Relaxed surfaces of NbSe2 (P-6m2)

Miller indices refer to the conventional cell with roughly a = 3.4 Å, c = 25.2 Å. A slab's termination, or an adsorbate's site, needn't be the most stable one. Unless it was free, the lattice is the bulk crystal's, which may come from another functional.

A (0001) slab (4 Nb and 8 Se atoms, net moment 3.5 μB), relaxed in r2SCAN+rVV10 with the first 6 atoms held:
12
Lattice="3.4741 0 0 -1.7371 3.0087 0 0 0 37.3813" pbc="T T F"
Se 1.737 1.003 13.848
Nb 0 0 15.52
Se 1.737 1.003 17.182
Se 0 2.006 20.254
Nb 0 0 21.92
Se 0 2.006 23.585
Se 0 0 7.393
Nb 0 2.006 9.067
Se 0 0 10.729
Se 1.737 1.003 26.663
Nb 0 0 28.325
Se 1.737 1.003 29.999
